Relaxed structures: Fm-3m Al(110) on Cmcm CaAg(010)

5 cells of Al(110) on 3 of CaAg(010), with [001] along [100]; the film is strained by +0.2% and +0.0% in the plane and +0.2% along its normal. The learned potential PET-MAD placed the film on the substrate, for up to three pairs of terminations. DFT then relaxed up to 6 Å on each side of the interface, with the rest of the substrate held and the rest of the film rigid, and the same atoms of each slab alone.

The interface (Ag18Al45Ca18), relaxed in r2SCAN+rVV10:
81
Lattice="3.9794 0 0 0 14.0859 0 0 0 40.96" pbc="T T F"
Ca 0.002 1.175 6.733
Ca 0.002 5.87 6.733
Ca 0.002 10.566 6.733
Ag 1.988 3.523 7.507
Ag 1.988 8.218 7.507
Ag 1.988 12.913 7.507
Ag 1.99 1.174 9.125
Ag 1.99 5.869 9.125
Ag 1.99 10.565 9.125
Ca 3.976 3.521 9.889
Ca 3.976 8.216 9.889
Ca 3.976 12.912 9.889
Ca 1.99 1.174 12.296
Ca 1.99 5.869 12.296
Ca 1.99 10.564 12.296
Ag 0 3.522 13.071
Ag 0 8.217 13.071
Ag 0 12.912 13.071
Ag 0 1.174 14.72
Ag 0 5.869 14.72
Ag 0 10.564 14.72
Ca 1.99 3.522 15.496
Ca 1.99 8.217 15.496
Ca 1.99 12.912 15.496
Ca 0.002 1.177 17.784
Ca 0.002 5.894 18.005
Ca 0.002 10.546 17.998
Ag 1.992 3.573 18.642
Ag 1.992 12.871 18.64
Ag 1.992 8.22 18.722
Ag 1.993 1.178 20.154
Ag 1.993 5.732 20.633
Ag 1.993 10.716 20.615
Ca 0.003 3.281 21.022
Ca 0.004 8.229 21.045
Ca 0.003 13.162 21.024
Al 1.994 1.193 22.896
Al 1.994 6.816 23.097
Al 1.994 9.669 23.091
Al 1.994 4.096 23.202
Al 1.994 12.39 23.215
Al 0.004 2.591 24.363
Al 0.004 8.243 24.416
Al 0.004 13.894 24.368
Al 0.004 5.447 24.47
Al 0.004 11.036 24.472
Al 1.994 1.2 25.817
Al 1.994 3.997 25.926
Al 1.994 6.84 25.906
Al 1.994 9.644 25.905
Al 1.994 12.487 25.932
Al 0.004 2.592 27.284
Al 0.004 5.419 27.306
Al 0.004 8.242 27.303
Al 0.004 11.064 27.307
Al 0.004 13.893 27.285
Al 1.994 1.2 28.744
Al 1.994 4.017 28.744
Al 1.994 6.834 28.744
Al 1.994 9.651 28.744
Al 1.994 12.469 28.744
Al 0.003 2.605 30.181
Al 0.003 5.422 30.181
Al 0.003 8.239 30.181
Al 0.003 11.057 30.181
Al 0.003 13.874 30.181
Al 1.994 1.194 31.554
Al 1.994 4.011 31.554
Al 1.994 6.829 31.554
Al 1.994 9.646 31.554
Al 1.994 12.463 31.554
Al 0.004 2.596 33.02
Al 0.004 5.413 33.02
Al 0.004 8.23 33.02
Al 0.004 11.048 33.02
Al 0.004 13.865 33.02
Al 1.993 1.185 34.336
Al 1.993 4.003 34.336
Al 1.993 6.82 34.336
Al 1.993 9.637 34.336
Al 1.993 12.454 34.336

The strained slab of Fm-3m Al(110) alone (Al45), relaxed in r2SCAN+rVV10:
45
Lattice="3.9794 0 0 0 14.0859 0 0 0 25.6" pbc="T T F"
Al 1.999 1.207 7.159
Al 1.999 4.025 7.159
Al 1.999 6.842 7.159
Al 1.999 9.659 7.159
Al 1.999 12.476 7.159
Al 0.01 2.617 8.477
Al 0.01 5.434 8.477
Al 0.01 8.251 8.477
Al 0.01 11.068 8.477
Al 0.01 13.885 8.477
Al 2 1.209 9.954
Al 2 4.026 9.954
Al 2 6.843 9.954
Al 2 9.66 9.954
Al 2 12.477 9.954
Al 0.01 2.619 11.35
Al 0.01 5.436 11.35
Al 0.01 8.253 11.35
Al 0.01 11.07 11.35
Al 0.01 13.887 11.35
Al 2 1.213 12.794
Al 2 4.03 12.794
Al 2 6.847 12.794
Al 2 9.664 12.794
Al 2 12.481 12.794
Al 0.009 2.618 14.232
Al 0.009 5.435 14.232
Al 0.009 8.252 14.232
Al 0.009 11.069 14.232
Al 0.009 13.887 14.232
Al 2 1.207 15.604
Al 2 4.024 15.604
Al 2 6.841 15.604
Al 2 9.659 15.604
Al 2 12.476 15.604
Al 0.009 2.609 17.071
Al 0.009 5.426 17.071
Al 0.009 8.243 17.071
Al 0.009 11.06 17.071
Al 0.009 13.878 17.071
Al 1.999 1.198 18.387
Al 1.999 4.016 18.387
Al 1.999 6.833 18.387
Al 1.999 9.65 18.387
Al 1.999 12.467 18.387
